Relaxed structures: monolayer Bi2Te3 on Sn(100)

The learned potential PET-MAD placed the sheet on the contact. DFT then relaxed the sheet and the contact's outer planes.

The sheet on a slab of the contact (Bi18Sn64Te27), relaxed in r2SCAN+rVV10:
109
Lattice="13.1162 0 0 -6.5581 11.359 0 0 0 33.5187" pbc="T T F"
Sn 3.276 0.004 6.984
Sn 9.834 0.004 6.984
Sn -1.232 2.134 6.983
Sn 5.326 2.134 6.983
Sn 1.637 2.843 6.984
Sn 8.195 2.843 6.984
Sn -2.871 4.973 6.983
Sn 3.687 4.973 6.983
Sn -0.003 5.683 6.984
Sn 6.555 5.683 6.984
Sn -4.511 7.813 6.983
Sn 2.047 7.813 6.983
Sn -1.642 8.523 6.984
Sn 4.916 8.523 6.984
Sn -6.151 10.653 6.983
Sn 0.408 10.653 6.983
Sn -0.002 0.002 9.846
Sn 6.556 0.002 9.846
Sn 2.048 2.132 9.845
Sn 8.606 2.132 9.845
Sn -1.641 2.842 9.846
Sn 4.917 2.842 9.846
Sn 0.408 4.972 9.845
Sn 6.967 4.972 9.845
Sn -3.281 5.682 9.846
Sn 3.277 5.682 9.846
Sn -1.231 7.812 9.845
Sn 5.327 7.812 9.845
Sn -4.92 8.522 9.846
Sn 1.638 8.522 9.846
Sn -2.871 10.652 9.845
Sn 3.688 10.652 9.845
Sn 3.278 0.001 12.772
Sn 9.836 0.001 12.772
Sn -1.23 2.131 12.771
Sn 5.328 2.131 12.771
Sn 1.639 2.841 12.772
Sn 8.197 2.841 12.772
Sn -2.87 4.971 12.771
Sn 3.688 4.971 12.771
Sn -0.001 5.681 12.772
Sn 6.557 5.681 12.772
Sn -4.509 7.811 12.771
Sn 2.049 7.811 12.771
Sn -1.64 8.52 12.772
Sn 4.918 8.52 12.772
Sn -6.149 10.65 12.771
Sn 0.409 10.65 12.771
Sn 8.568 2.202 15.646
Sn 1.977 2.294 15.688
Sn -1.577 2.74 15.671
Sn 4.999 2.708 15.664
Sn 6.943 5.027 15.658
Sn 0.298 5.134 15.687
Sn 3.32 5.534 15.673
Sn -3.207 5.585 15.663
Sn 5.308 7.805 15.658
Sn -1.34 7.982 15.688
Sn 1.686 8.371 15.681
Sn -4.871 8.492 15.671
Sn 3.665 10.659 15.65
Sn -2.928 10.826 15.685
Sn 0.092 11.22 15.671
Sn -6.51 11.311 15.666
Te 9.184 0.181 18.929
Te -1.758 3.978 18.942
Te 2.613 3.973 18.93
Te 0.431 7.75 18.944
Te -3.941 7.762 18.927
Te 0.432 0.181 18.962
Te 4.797 0.189 18.951
Te 6.99 3.971 18.954
Te 4.801 7.765 18.955
Bi 0.43 2.728 20.694
Bi 4.79 2.714 20.703
Bi 9.185 2.711 20.696
Bi -1.754 6.496 20.706
Bi 2.601 6.485 20.7
Bi 6.999 6.496 20.688
Bi -3.93 10.273 20.701
Bi 0.436 10.278 20.689
Bi 4.795 10.29 20.701
Te 2.615 1.449 22.742
Te 6.988 1.447 22.739
Te 11.361 1.45 22.742
Te 0.43 5.235 22.74
Te 4.806 5.238 22.741
Te 9.175 5.232 22.739
Te -1.749 9.021 22.74
Te 2.613 9.021 22.743
Te 6.99 9.019 22.744
Bi 0.43 0.184 24.805
Bi 4.804 0.188 24.799
Bi 9.175 0.186 24.798
Bi -1.757 3.97 24.814
Bi 2.619 3.972 24.804
Bi 6.988 3.973 24.798
Bi -3.942 7.76 24.803
Bi 0.433 7.761 24.814
Bi 4.804 7.76 24.803
Te 0.433 2.709 26.521
Te 4.805 2.709 26.517
Te 9.174 2.711 26.519
Te -1.756 6.497 26.524
Te 2.62 6.497 26.523
Te 6.989 6.498 26.517
Te -3.942 10.283 26.518
Te 0.431 10.284 26.52
Te 4.803 10.284 26.519

The sheet on a slab of the contact (Bi18Sn80Te27), relaxed in r2SCAN+rVV10:
125
Lattice="13.1162 0 0 -6.5581 11.359 0 0 0 36.4454" pbc="T T F"
Sn -0.004 0.005 7.038
Sn 6.554 0.005 7.038
Sn 2.046 2.135 7.037
Sn 8.604 2.135 7.037
Sn -1.643 2.845 7.038
Sn 4.915 2.845 7.038
Sn 0.407 4.975 7.037
Sn 6.965 4.975 7.037
Sn -3.283 5.684 7.038
Sn 3.275 5.684 7.038
Sn -1.233 7.814 7.037
Sn 5.325 7.814 7.037
Sn -4.922 8.524 7.038
Sn 1.636 8.524 7.038
Sn -2.872 10.654 7.037
Sn 3.686 10.654 7.037
Sn 3.276 0.004 9.908
Sn 9.834 0.004 9.908
Sn -1.232 2.134 9.907
Sn 5.326 2.134 9.907
Sn 1.637 2.843 9.908
Sn 8.195 2.843 9.908
Sn -2.871 4.973 9.907
Sn 3.687 4.973 9.907
Sn -0.003 5.683 9.908
Sn 6.555 5.683 9.908
Sn -4.511 7.813 9.907
Sn 2.047 7.813 9.907
Sn -1.642 8.523 9.908
Sn 4.916 8.523 9.908
Sn -6.151 10.653 9.907
Sn 0.408 10.653 9.907
Sn -0.002 0.002 12.811
Sn 6.556 0.002 12.811
Sn 2.048 2.132 12.81
Sn 8.606 2.132 12.81
Sn -1.641 2.842 12.811
Sn 4.917 2.842 12.811
Sn 0.408 4.972 12.81
Sn 6.967 4.972 12.81
Sn -3.281 5.682 12.811
Sn 3.277 5.682 12.811
Sn -1.231 7.812 12.81
Sn 5.327 7.812 12.81
Sn -4.92 8.522 12.811
Sn 1.638 8.522 12.811
Sn -2.871 10.652 12.81
Sn 3.688 10.652 12.81
Sn 3.278 0.001 15.697
Sn 9.836 0.001 15.697
Sn -1.23 2.131 15.696
Sn 5.328 2.131 15.696
Sn 1.639 2.841 15.697
Sn 8.197 2.841 15.697
Sn -2.87 4.971 15.696
Sn 3.688 4.971 15.696
Sn -0.001 5.681 15.697
Sn 6.557 5.681 15.697
Sn -4.509 7.811 15.696
Sn 2.049 7.811 15.696
Sn -1.64 8.52 15.697
Sn 4.918 8.52 15.697
Sn -6.149 10.65 15.696
Sn 0.409 10.65 15.696
Sn 1.986 2.217 18.61
Sn 8.542 2.307 18.624
Sn -1.529 2.678 18.622
Sn 4.989 2.751 18.627
Sn 0.331 5.107 18.613
Sn 6.893 5.144 18.635
Sn -3.179 5.522 18.611
Sn 3.356 5.54 18.63
Sn -1.3 7.935 18.621
Sn 5.213 7.984 18.64
Sn 1.724 8.38 18.63
Sn 8.258 8.354 18.621
Sn -2.935 10.722 18.624
Sn 3.578 10.817 18.634
Sn 6.627 11.193 18.631
Sn 0.069 11.278 18.619
Te 1.005 3.04 21.8
Te 5.365 3.044 21.838
Te 9.735 3.043 21.819
Te -1.186 6.834 21.824
Te 3.181 6.836 21.803
Te 7.545 6.832 21.797
Te -3.375 10.618 21.835
Te 0.994 10.618 21.799
Te 5.367 10.613 21.808
Bi 3.17 1.793 23.583
Bi 7.57 1.769 23.58
Bi 11.928 1.778 23.566
Bi 1.009 5.57 23.573
Bi 5.363 5.594 23.569
Bi 9.725 5.575 23.579
Bi -1.176 9.349 23.572
Bi 7.531 9.339 23.576
Bi 3.183 9.355 23.577
Te 0.994 0.518 25.609
Te 5.368 0.522 25.612
Te 9.744 0.522 25.602
Te -1.191 4.309 25.602
Te 3.182 4.307 25.606
Te 7.553 4.308 25.606
Te -3.373 8.095 25.604
Te 0.999 8.089 25.607
Te 5.366 8.097 25.608
Bi 0.994 3.045 27.665
Bi 5.37 3.042 27.671
Bi 9.742 3.05 27.663
Bi -1.191 6.832 27.665
Bi 3.18 6.829 27.687
Bi 7.557 6.829 27.672
Bi -3.374 10.62 27.669
Bi 0.993 10.619 27.671
Bi 5.373 10.622 27.686
Te 3.182 1.784 29.379
Te 7.557 1.785 29.379
Te 11.926 1.788 29.385
Te 0.994 5.569 29.383
Te 5.374 5.569 29.385
Te 9.743 5.569 29.382
Te -1.188 9.357 29.381
Te 3.182 9.355 29.385
Te 7.556 9.357 29.384
